Relaxed structures: P6/mmm TiB2(10-12) on Fd-3m Ti2C(100)

2 cells of TiB2(10-12) on 1 of Ti2C(100), with [10-1-1] along [011]; the film is strained by +0.6% and −1.0% in the plane and +0.2% along its normal. The learned potential PET-MAD placed the film on the substrate, for up to three pairs of terminations. DFT then relaxed up to 6 Å on each side of the interface, with the rest of the substrate held and the rest of the film rigid, and the same atoms of each slab alone.

The interface (32 B, 12 C and 40 Ti atoms), relaxed in r2SCAN+rVV10:
84
Lattice="6.0895 0 0 0 6.0895 0 0 0 35.84" pbc="T T F"
C 1.515 0 6.743
C 4.572 6.088 6.745
Ti 3.043 1.426 6.896
Ti 3.044 4.661 6.894
Ti 6.089 1.419 6.974
Ti 0.002 4.67 6.967
Ti 4.506 0 8.955
C 3.044 1.513 8.955
Ti 1.597 3.045 8.964
Ti 4.488 3.047 8.964
C 3.044 4.576 8.954
Ti 1.582 6.088 8.956
Ti 3.044 1.598 11.042
Ti 3.045 4.496 11.044
Ti 0 1.595 11.114
C 1.52 3.044 11.068
C 4.57 3.044 11.066
Ti 0.001 4.496 11.113
Ti 1.463 0.001 13.203
C 0.003 1.516 13.192
Ti 1.449 3.046 13.18
Ti 4.647 3.046 13.162
C 0.003 4.574 13.191
Ti 4.633 0.001 13.291
C 1.587 0 15.232
Ti 0.01 1.442 15.255
Ti 0.01 4.649 15.255
C 4.628 0.001 15.528
Ti 3.144 1.443 15.492
Ti 3.145 4.647 15.491
Ti 1.549 3.045 17.229
Ti 1.541 0 17.292
C 2.901 1.54 17.597
C 2.901 4.551 17.597
Ti 4.33 0.001 18.018
Ti 4.313 3.045 18.2
B 0.539 3.045 19.024
B 0.51 0.001 19.068
B 5.925 1.523 19.14
B 5.926 4.567 19.139
Ti 2.114 1.524 19.683
Ti 2.114 4.567 19.683
B 4.424 1.518 20.085
B 4.424 4.573 20.085
B 3.676 0.001 20.523
B 3.675 3.045 20.519
Ti 5.959 0.001 21.108
Ti 5.954 3.045 21.089
B 2.204 0.001 21.496
B 2.204 3.045 21.499
B 1.459 1.523 21.961
B 1.459 4.568 21.961
Ti 3.766 1.52 22.403
Ti 3.766 4.571 22.403
B 6.079 1.524 22.899
B 6.079 4.567 22.899
B 5.334 0.001 23.337
B 5.336 3.045 23.337
Ti 1.559 0.001 23.792
Ti 1.56 3.045 23.786
B 3.867 0 24.26
B 3.867 3.045 24.26
B 3.132 1.523 24.705
B 3.132 4.568 24.705
Ti 5.434 1.523 25.173
Ti 5.434 4.568 25.173
B 1.661 1.523 25.631
B 1.661 4.568 25.631
B 0.916 0.001 26.067
B 0.916 3.046 26.067
Ti 3.232 0 26.513
Ti 3.232 3.045 26.513
B 5.534 0 27.014
B 5.534 3.045 27.014
B 4.788 1.523 27.475
B 4.788 4.568 27.475
Ti 1.044 1.522 27.892
Ti 1.044 4.567 27.892
B 3.288 1.524 28.519
B 3.288 4.569 28.519
B 2.56 0 28.762
B 2.56 3.045 28.762
Ti 4.898 0.002 29.191
Ti 4.898 3.046 29.191

The strained slab of P6/mmm TiB2(10-12) alone (32 B and 16 Ti atoms), relaxed in r2SCAN+rVV10:
48
Lattice="6.0895 0 0 0 6.0895 0 0 0 24" pbc="T T F"
B 0.637 0 6.909
B 0.637 3.045 6.909
B 5.978 1.522 7.214
B 5.978 4.567 7.213
Ti 2.091 1.522 7.579
Ti 2.091 4.567 7.578
B 4.429 1.522 8.013
B 4.43 4.567 8.014
B 3.682 0 8.434
B 3.682 3.045 8.434
Ti 5.949 0 8.995
Ti 5.949 3.045 8.995
B 2.21 0 9.401
B 2.21 3.045 9.401
B 1.466 1.522 9.868
B 1.466 4.567 9.868
Ti 3.768 1.522 10.32
Ti 3.768 4.567 10.32
B 6.076 1.522 10.796
B 6.076 4.567 10.796
B 5.336 0 11.244
B 5.336 3.045 11.244
Ti 1.557 0 11.704
Ti 1.557 3.045 11.704
B 3.863 0 12.169
B 3.863 3.045 12.169
B 3.129 1.522 12.615
B 3.129 4.567 12.615
Ti 5.431 1.523 13.083
Ti 5.431 4.567 13.083
B 1.657 1.523 13.541
B 1.657 4.567 13.541
B 0.912 0.001 13.977
B 0.912 3.045 13.977
Ti 3.228 0 14.423
Ti 3.228 3.044 14.423
B 5.53 0 14.924
B 5.53 3.045 14.924
B 4.784 1.523 15.385
B 4.784 4.567 15.385
Ti 1.04 1.521 15.801
Ti 1.04 4.566 15.801
B 3.284 1.523 16.429
B 3.284 4.568 16.429
B 2.556 0 16.672
B 2.556 3.045 16.672
Ti 4.895 0.001 17.101
Ti 4.895 3.046 17.101

The interface (32 B, 12 C and 40 Ti atoms), relaxed in r2SCAN+rVV10:
84
Lattice="6.0895 0 0 0 6.0895 0 0 0 35.84" pbc="T T F"
C 1.515 0 6.774
C 4.572 6.088 6.776
Ti 3.043 1.426 6.927
Ti 3.044 4.661 6.925
Ti 6.089 1.419 7.005
Ti 0.002 4.67 6.998
Ti 4.506 0 8.986
C 3.044 1.513 8.985
Ti 1.597 3.045 8.995
Ti 4.488 3.047 8.995
C 3.044 4.576 8.984
Ti 1.582 6.088 8.987
Ti 0 1.595 11.145
Ti 3.044 1.598 11.073
C 1.52 3.044 11.098
C 4.57 3.044 11.097
Ti 0.001 4.496 11.143
Ti 3.045 4.496 11.075
C 0.003 1.521 13.241
Ti 1.436 3.046 13.183
Ti 4.656 3.046 13.199
C 0.003 4.57 13.241
Ti 1.439 0.001 13.32
Ti 4.654 0.001 13.252
C 4.529 0.001 15.278
Ti 3.013 1.485 15.263
Ti 3.013 4.606 15.263
C 1.519 0.002 15.433
Ti 6.078 1.444 15.38
Ti 6.079 4.648 15.381
Ti 4.372 3.046 17.191
Ti 4.422 0.002 17.3
Ti 1.662 0.002 17.535
Ti 1.714 3.046 17.546
C 3.312 1.529 18.403
C 3.312 4.563 18.402
Ti 5.716 1.543 18.969
Ti 5.716 4.55 18.969
B 1.938 1.527 19.284
B 1.938 4.566 19.284
B 1.191 0.002 19.794
B 1.193 3.046 19.793
Ti 3.508 0.002 20.154
Ti 3.512 3.046 20.159
B 5.803 0.002 20.71
B 5.806 3.046 20.719
B 5.062 1.524 21.165
B 5.062 4.57 21.165
Ti 1.292 1.523 21.607
Ti 1.292 4.57 21.607
B 3.587 1.525 22.057
B 3.587 4.568 22.057
B 2.858 0.002 22.507
B 2.858 3.047 22.508
Ti 5.16 0.002 22.985
Ti 5.159 3.047 22.987
B 1.379 0.002 23.429
B 1.38 3.046 23.43
B 0.642 1.524 23.884
B 0.642 4.569 23.884
Ti 2.942 1.524 24.349
Ti 2.942 4.569 24.349
B 5.254 1.524 24.8
B 5.254 4.569 24.8
B 4.516 0.002 25.254
B 4.516 3.047 25.254
Ti 0.735 0.001 25.721
Ti 0.735 3.046 25.721
B 3.038 0.002 26.174
B 3.038 3.046 26.174
B 2.29 1.525 26.625
B 2.29 4.569 26.625
Ti 4.643 1.522 27.054
Ti 4.643 4.567 27.054
B 0.814 1.524 27.608
B 0.814 4.569 27.608
B 0.073 0.001 28.042
B 0.073 3.046 28.042
Ti 2.434 0.001 28.461
Ti 2.434 3.046 28.461
B 4.626 0.002 28.87
B 4.626 3.047 28.87
B 3.864 1.524 29.156
B 3.864 4.569 29.156

The strained slab of P6/mmm TiB2(10-12) alone (32 B and 16 Ti atoms), relaxed in r2SCAN+rVV10:
48
Lattice="6.0895 0 0 0 6.0895 0 0 0 24" pbc="T T F"
Ti 5.753 1.525 6.913
Ti 5.753 4.569 6.913
B 1.946 1.525 7.319
B 1.946 4.569 7.319
B 1.242 0.002 7.588
B 1.242 3.047 7.588
Ti 3.49 0.002 8.19
Ti 3.491 3.047 8.19
B 5.817 0.002 8.603
B 5.817 3.047 8.603
B 5.067 1.525 9.061
B 5.067 4.569 9.061
Ti 1.283 1.525 9.56
Ti 1.283 4.569 9.56
B 3.592 1.525 10.002
B 3.592 4.569 10.002
B 2.856 0.002 10.454
B 2.856 3.047 10.454
Ti 5.168 0.002 10.905
Ti 5.168 3.047 10.905
B 1.388 0.002 11.383
B 1.388 3.047 11.383
B 0.65 1.525 11.825
B 0.65 4.569 11.825
Ti 2.955 1.525 12.293
Ti 2.955 4.569 12.293
B 5.267 1.525 12.744
B 5.267 4.569 12.744
B 4.529 0.002 13.198
B 4.529 3.047 13.198
Ti 0.748 0.002 13.666
Ti 0.748 3.046 13.666
B 3.052 0.002 14.118
B 3.052 3.047 14.118
B 2.304 1.525 14.57
B 2.304 4.57 14.57
Ti 4.657 1.523 14.999
Ti 4.657 4.568 14.999
B 0.827 1.525 15.552
B 0.827 4.569 15.552
B 0.086 0.001 15.987
B 0.086 3.046 15.987
Ti 2.447 0.001 16.405
Ti 2.447 3.046 16.405
B 4.64 0.003 16.815
B 4.64 3.047 16.815
B 3.877 1.524 17.101
B 3.877 4.569 17.101
